Relaxed surfaces of La2AgIn8 (P4/mmm)

Miller indices refer to the conventional cell with roughly a = 4.8 Å, c = 12.5 Å. A slab's termination, or an adsorbate's site, needn't be the most stable one. Unless it was free, the lattice is the bulk crystal's, which may come from another functional.

A (113) slab (4 Ag, 32 In and 8 La atoms), relaxed in r2SCAN:
44
Lattice="6.8402 0 0 3.4201 16.0639 0 0 0 24.1838" pbc="T T F"
In 5.021 15.948 7.817
In 8.659 15.947 7.816
In 3.419 2.832 7.912
La 6.84 2.775 8.012
In 1.879 5.618 8.079
In 4.965 5.62 8.075
In 6.841 9.052 8.249
La 3.421 8.735 8.302
In 5.057 11.687 8.297
In 8.624 11.688 8.296
Ag 6.84 13.873 8.392
In 6.84 0.687 10.649
In 5.076 13.951 10.573
In 8.604 13.951 10.573
La 3.42 0.711 10.674
In 1.746 3.647 10.716
In 5.091 3.648 10.714
La 6.839 6.575 10.772
In 3.42 6.613 10.916
Ag 3.42 11.688 10.877
In 5.173 9.489 10.981
In 8.509 9.488 10.98
In 5.087 11.716 13.203
In 8.591 11.718 13.203
Ag 6.841 9.517 13.306
In 6.841 14.592 13.268
La 3.421 14.631 13.412
In 1.749 1.494 13.47
In 5.094 1.495 13.468
La 3.42 4.43 13.509
In 6.84 4.454 13.535
In 1.656 7.254 13.611
In 5.184 7.254 13.611
Ag 3.42 7.332 15.792
In 5.203 9.518 15.887
In 8.476 9.518 15.888
In 3.419 12.154 15.935
La 6.839 12.47 15.882
In 5.296 15.586 16.109
In 8.381 15.587 16.105
La 6.841 2.366 16.172
In 3.421 2.31 16.272
In 1.602 5.259 16.367
In 5.239 5.258 16.367

A (112) slab (8 Ag, 64 In and 16 La atoms), relaxed in r2SCAN:
88
Lattice="13.6803 0 0 0 14.1267 0 0 0 27.6097" pbc="T T F"
Ag 0 13.763 8.392
In 1.983 11.872 8.458
In 11.697 11.872 8.458
In 5.215 11.863 8.652
In 8.465 11.863 8.652
In 0 9.367 8.821
In 6.84 9.195 8.885
La 3.433 8.997 8.987
La 10.248 8.997 8.987
In 1.827 6.036 9.314
In 11.853 6.036 9.314
In 5.029 6.07 9.341
In 8.651 6.07 9.341
In 3.454 3.365 9.615
In 10.226 3.365 9.615
La 0 3.235 9.676
La 6.84 3.285 9.751
In 5.232 0.447 9.905
In 8.448 0.447 9.905
In 1.98 0.597 9.946
In 11.7 0.597 9.946
Ag 3.477 12.515 10.999
Ag 10.203 12.515 10.999
In 1.684 10.331 11.445
In 11.996 10.331 11.445
In 5.171 10.283 11.523
In 8.509 10.283 11.523
La 0 7.436 11.882
In 3.414 7.457 11.912
In 10.266 7.457 11.912
La 6.84 7.407 11.974
In 1.733 4.536 12.264
In 5.1 4.546 12.304
In 8.58 4.546 12.304
In 11.947 4.536 12.264
In 0 1.618 12.567
La 3.44 1.641 12.727
La 10.241 1.641 12.727
In 6.84 1.663 12.674
In 1.702 12.996 13.109
In 11.978 12.996 13.109
In 5.183 12.994 13.155
In 8.498 12.994 13.155
Ag 0 10.827 13.755
Ag 6.84 10.802 13.855
In 1.658 8.635 14.455
In 5.138 8.634 14.501
In 8.542 8.634 14.501
In 12.023 8.635 14.455
In 0 5.839 14.935
La 3.401 5.862 14.883
La 10.28 5.862 14.883
In 6.84 5.885 15.043
In 1.74 2.957 15.306
In 5.107 2.967 15.346
In 8.573 2.967 15.346
In 11.94 2.957 15.306
La 0 0.095 15.635
In 3.426 0.046 15.697
In 10.254 0.046 15.697
La 6.84 0.066 15.728
In 1.669 11.346 16.087
In 12.011 11.346 16.087
In 5.156 11.299 16.165
In 8.525 11.299 16.165
Ag 3.363 9.114 16.611
Ag 10.318 9.114 16.611
In 4.86 6.905 17.664
In 8.82 6.905 17.664
In 1.608 7.056 17.705
In 12.072 7.056 17.705
La 0 4.218 17.859
La 6.84 4.267 17.934
In 3.386 4.138 17.995
In 10.294 4.138 17.995
In 1.811 1.432 18.269
In 11.87 1.432 18.269
In 5.013 1.466 18.296
In 8.668 1.466 18.296
La 3.407 12.632 18.623
La 10.273 12.632 18.623
In 0 12.435 18.725
In 6.84 12.263 18.788
In 1.625 9.767 18.957
In 12.055 9.767 18.957
Ag 6.84 7.866 19.218
In 4.857 9.757 19.152
In 8.823 9.757 19.152

A (100) slab (3 Ag, 24 In and 6 La atoms), relaxed in r2SCAN with the first 11 atoms held:
33
Lattice="4.8367 0 0 0 12.3603 0 0 0 27.7318" pbc="T T F"
In 0 1.552 12.657
In 2.418 3.801 12.657
In 0 6.18 12.657
In 2.418 8.56 12.657
In 0 10.808 12.657
Ag 0 0 15.075
In 2.418 1.552 15.075
La 0 3.839 15.075
In 2.418 6.18 15.075
La 0 8.522 15.075
In 2.418 10.808 15.075
In 0 1.51 7.659
In 2.418 3.772 7.747
In 2.418 8.589 7.747
In 0 10.851 7.659
In 0 6.18 7.831
In 2.418 1.54 10.107
In 2.418 10.821 10.107
In 2.418 6.18 10.172
Ag 0 0 10.286
La 0 3.807 10.278
La 0 8.553 10.278
In 0 1.574 17.515
In 2.418 3.768 17.529
In 0 6.18 17.505
In 2.418 8.592 17.529
In 0 10.786 17.515
In 2.418 6.18 19.667
Ag 0 0 19.828
La 0 3.809 19.874
La 0 8.551 19.874
In 2.418 1.522 20.057
In 2.418 10.838 20.057
